Relaxed structures from a DFT study of CN adsorbed on Si-terminated ZrSi2(021) (axes c < a < b)

They can include metastable forms and reference structures, such as a clean host or a free molecule. Learned potentials proposed many of the starting structures, and made any amorphous part.

A slab (CNSi36Zr18), relaxed in rev-vdW-DF2 with the first 30 atoms held:
56
Lattice="9.9472 0 0 -3.7619 9.2084 0 0 0 22.5" pbc="T T F"
Si 2.498 0.55 6
Si 4.559 3.619 6
Si 6.621 6.689 6
Si 7.399 1.712 6.352
Si -0.487 4.781 6.352
Si 1.575 7.851 6.352
Zr 9.669 0.187 7.045
Zr 1.783 3.256 7.045
Zr 3.845 6.326 7.045
Zr 4.782 1.242 7.301
Zr 6.844 4.311 7.301
Zr -1.041 7.381 7.301
Si -0.833 2.787 7.994
Si 1.229 5.856 7.994
Si 3.291 8.926 7.994
Si 2.007 0.879 8.345
Si 4.068 3.949 8.345
Si 6.13 7.018 8.345
Si 5.917 2.707 9.291
Si -1.969 5.777 9.291
Si 0.093 8.846 9.291
Si 8.756 0.8 9.642
Si 0.871 3.869 9.642
Si 2.932 6.939 9.642
Zr 3.141 2.345 10.335
Zr 5.202 5.414 10.335
Zr -2.683 8.484 10.335
Zr 6.14 0.33 10.591
Zr 8.202 3.4 10.591
Zr 0.316 6.469 10.591
Si 0.516 1.891 11.276
Si 2.568 4.947 11.276
Si 4.632 8.025 11.294
Si -2.453 6.102 11.64
Si 5.407 3.035 11.653
Si -0.403 9.194 11.653
Si 7.24 1.803 12.586
Si -0.641 4.885 12.591
Si 1.431 7.963 12.586
Si 2.28 2.923 13.011
Si 4.298 5.965 12.991
Si -3.535 9.112 12.991
Zr 4.578 1.379 13.648
Zr 6.638 4.415 13.612
Zr -1.215 7.533 13.612
Zr -0.382 2.487 13.868
Zr 1.676 5.552 13.868
Zr 3.748 8.618 13.923
Si 6.115 7.028 14.345
Si 1.839 1.005 14.558
Si 3.889 4.056 14.558
Si 7.038 1.97 14.924
Si -0.856 5.03 14.93
Si 1.199 8.087 14.924
C 5.127 7.693 15.745
N 4.259 8.277 16.314

A slab (CNSi36Zr18), relaxed in rev-vdW-DF2 with the first 30 atoms held:
56
Lattice="9.9472 0 0 -3.7619 9.2084 0 0 0 22.5" pbc="T T F"
Si 2.498 0.55 6
Si 4.559 3.619 6
Si 6.621 6.689 6
Si 7.399 1.712 6.352
Si -0.487 4.781 6.352
Si 1.575 7.851 6.352
Zr 9.669 0.187 7.045
Zr 1.783 3.256 7.045
Zr 3.845 6.326 7.045
Zr 4.782 1.242 7.301
Zr 6.844 4.311 7.301
Zr -1.041 7.381 7.301
Si -0.833 2.787 7.994
Si 1.229 5.856 7.994
Si 3.291 8.926 7.994
Si 2.007 0.879 8.345
Si 4.068 3.949 8.345
Si 6.13 7.018 8.345
Si 5.917 2.707 9.291
Si -1.969 5.777 9.291
Si 0.093 8.846 9.291
Si 8.756 0.8 9.642
Si 0.871 3.869 9.642
Si 2.932 6.939 9.642
Zr 3.141 2.345 10.335
Zr 5.202 5.414 10.335
Zr -2.683 8.484 10.335
Zr 6.14 0.33 10.591
Zr 8.202 3.4 10.591
Zr 0.316 6.469 10.591
Si 0.508 1.88 11.257
Si 2.576 4.949 11.282
Si 4.637 8.028 11.256
Si 3.312 0.004 11.664
Si 5.432 3.032 11.676
Si 7.435 6.139 11.662
Si 7.263 1.804 12.598
Si -0.714 4.911 12.582
Si 1.37 8.008 12.582
Si 2.208 2.912 12.941
Si 4.328 6.071 12.933
Si -3.561 9.074 13.005
Zr 4.564 1.434 13.716
Zr 6.577 4.441 13.72
Zr -1.288 7.546 13.65
Zr -0.343 2.524 13.81
Zr 1.557 5.633 13.806
Zr 3.718 8.572 13.81
Si 1.823 1.012 14.523
Si 3.613 4.271 14.536
Si 5.935 7.137 14.525
Si -0.902 5.032 14.931
Si 1.184 8.137 14.931
Si 7.34 1.755 15.059
C 4.916 3.358 15.209
N 5.955 2.693 15.479

A slab (CNSi36Zr18), relaxed in rev-vdW-DF2 with the first 30 atoms held:
56
Lattice="9.9472 0 0 -3.7619 9.2084 0 0 0 22.5" pbc="T T F"
Si 2.498 0.55 6
Si 4.559 3.619 6
Si 6.621 6.689 6
Si 7.399 1.712 6.352
Si -0.487 4.781 6.352
Si 1.575 7.851 6.352
Zr 9.669 0.187 7.045
Zr 1.783 3.256 7.045
Zr 3.845 6.326 7.045
Zr 4.782 1.242 7.301
Zr 6.844 4.311 7.301
Zr -1.041 7.381 7.301
Si -0.833 2.787 7.994
Si 1.229 5.856 7.994
Si 3.291 8.926 7.994
Si 2.007 0.879 8.345
Si 4.068 3.949 8.345
Si 6.13 7.018 8.345
Si 5.917 2.707 9.291
Si -1.969 5.777 9.291
Si 0.093 8.846 9.291
Si 8.756 0.8 9.642
Si 0.871 3.869 9.642
Si 2.932 6.939 9.642
Zr 3.141 2.345 10.335
Zr 5.202 5.414 10.335
Zr -2.683 8.484 10.335
Zr 6.14 0.33 10.591
Zr 8.202 3.4 10.591
Zr 0.316 6.469 10.591
Si 0.507 1.886 11.273
Si 2.578 4.962 11.274
Si 4.629 8.014 11.273
Si -0.393 9.173 11.648
Si 5.418 3.056 11.658
Si -2.48 6.106 11.658
Si 7.251 1.821 12.585
Si -0.644 4.877 12.585
Si 1.421 7.954 12.593
Si 2.291 2.978 12.982
Si 4.346 5.989 13.015
Si -3.59 9.03 12.982
Zr 4.608 1.392 13.628
Zr -1.246 7.486 13.628
Zr 6.646 4.444 13.653
Zr -0.367 2.474 13.876
Zr 1.683 5.554 13.866
Zr 3.742 8.619 13.866
Si 1.958 0.912 14.329
Si 3.903 4.071 14.558
Si 5.955 7.126 14.558
Si 7.047 1.947 14.927
Si -0.837 5.018 14.928
Si 1.215 8.093 14.933
N 1.001 1.553 15.698
C 0.193 2.097 16.404

A slab (CNSi36Zr18), relaxed in rev-vdW-DF2 with the first 30 atoms held:
56
Lattice="9.9472 0 0 -3.7619 9.2084 0 0 0 22.5" pbc="T T F"
Si 2.498 0.55 6
Si 4.559 3.619 6
Si 6.621 6.689 6
Si 7.399 1.712 6.352
Si -0.487 4.781 6.352
Si 1.575 7.851 6.352
Zr 9.669 0.187 7.045
Zr 1.783 3.256 7.045
Zr 3.845 6.326 7.045
Zr 4.782 1.242 7.301
Zr 6.844 4.311 7.301
Zr -1.041 7.381 7.301
Si -0.833 2.787 7.994
Si 1.229 5.856 7.994
Si 3.291 8.926 7.994
Si 2.007 0.879 8.345
Si 4.068 3.949 8.345
Si 6.13 7.018 8.345
Si 5.917 2.707 9.291
Si -1.969 5.777 9.291
Si 0.093 8.846 9.291
Si 8.756 0.8 9.642
Si 0.871 3.869 9.642
Si 2.932 6.939 9.642
Zr 3.141 2.345 10.335
Zr 5.202 5.414 10.335
Zr -2.683 8.484 10.335
Zr 6.14 0.33 10.591
Zr 8.202 3.4 10.591
Zr 0.316 6.469 10.591
Si 4.64 8.029 11.25
Si 0.507 1.887 11.281
Si 2.585 4.954 11.292
Si -0.432 9.196 11.65
Si 5.413 3.033 11.661
Si -2.501 6.144 11.655
Si -0.686 4.908 12.586
Si 1.379 7.981 12.581
Si 7.199 1.831 12.65
Si 2.203 2.922 12.98
Si 4.325 6.009 12.989
Si -3.581 9.086 12.973
Zr 6.616 4.497 13.642
Zr -1.279 7.552 13.645
Zr 4.535 1.406 13.751
Zr 1.598 5.58 13.843
Zr 3.721 8.578 13.816
Zr -0.413 2.505 13.872
Si 1.776 0.99 14.527
Si 5.954 7.18 14.5
Si 3.737 4.175 14.571
Si -0.887 5.047 14.933
Si 1.217 8.097 14.927
Si 7.178 1.787 15.104
C 5.255 3.357 15.149
N 5.507 2.154 15.67

A slab (CNSi36Zr18), relaxed in rev-vdW-DF2 with the first 30 atoms held:
56
Lattice="9.9472 0 0 -3.7619 9.2084 0 0 0 22.5" pbc="T T F"
Si 2.498 0.55 6
Si 4.559 3.619 6
Si 6.621 6.689 6
Si 7.399 1.712 6.352
Si -0.487 4.781 6.352
Si 1.575 7.851 6.352
Zr 9.669 0.187 7.045
Zr 1.783 3.256 7.045
Zr 3.845 6.326 7.045
Zr 4.782 1.242 7.301
Zr 6.844 4.311 7.301
Zr -1.041 7.381 7.301
Si -0.833 2.787 7.994
Si 1.229 5.856 7.994
Si 3.291 8.926 7.994
Si 2.007 0.879 8.345
Si 4.068 3.949 8.345
Si 6.13 7.018 8.345
Si 5.917 2.707 9.291
Si -1.969 5.777 9.291
Si 0.093 8.846 9.291
Si 8.756 0.8 9.642
Si 0.871 3.869 9.642
Si 2.932 6.939 9.642
Zr 3.141 2.345 10.335
Zr 5.202 5.414 10.335
Zr -2.683 8.484 10.335
Zr 6.14 0.33 10.591
Zr 8.202 3.4 10.591
Zr 0.316 6.469 10.591
Si 0.517 1.902 11.245
Si 2.573 4.952 11.28
Si 4.637 8.023 11.295
Si 5.395 3.047 11.667
Si -2.485 6.121 11.654
Si -0.388 9.169 11.658
Si 7.215 1.823 12.637
Si -0.646 4.897 12.576
Si 1.454 7.971 12.628
Si -3.55 9.046 12.835
Si 4.346 6.003 13.034
Si 2.266 2.964 13.053
Zr 6.635 4.461 13.62
Zr -1.235 7.49 13.62
Zr 4.556 1.384 13.677
Zr -0.403 2.437 13.826
Zr 1.689 5.561 13.873
Zr 3.89 8.698 14.016
Si 1.829 0.869 14.451
Si 6.064 7.093 14.464
Si 3.902 4.082 14.56
Si -0.828 4.996 14.914
Si 6.913 2.062 15.003
Si 1.237 8.077 14.971
C 9.235 0.455 15.284
N 0.359 1.046 15.576
